Relaxed surfaces of CuGaO2 (R-3m)

Miller indices refer to the conventional cell with roughly a = 3.0 Å, c = 17.2 Å. A slab's termination, or an adsorbate's site, needn't be the most stable one. Unless it was free, the lattice is the bulk crystal's, which may come from another functional.

A (01-12) slab (6 Cu, 6 Ga and 12 O atoms), relaxed in r2SCAN:
24
Lattice="2.966 0 0 0 5.9672 0 0 0 27.5048" pbc="T T F"
O 0 2.744 7.097
Cu 0 4.514 7.649
Ga 1.483 1.732 7.683
O 0 0.368 8.052
O 1.483 1.987 9.597
Ga 0 0.754 10.045
Cu 1.483 3.761 10.106
O 1.483 5.538 10.582
O 0 1.244 11.993
Ga 1.483 0.049 12.527
Cu 0 3.021 12.513
O 0 4.794 13.046
O 1.483 0.506 14.459
Cu 1.483 2.279 14.992
Ga 0 5.251 14.978
O 1.483 4.057 15.512
O 0 5.73 16.922
Cu 0 1.539 17.399
Ga 1.483 4.547 17.46
O 0 3.314 17.908
O 1.483 4.933 19.453
Ga 0 3.568 19.822
Cu 1.483 0.787 19.856
O 1.483 2.556 20.407
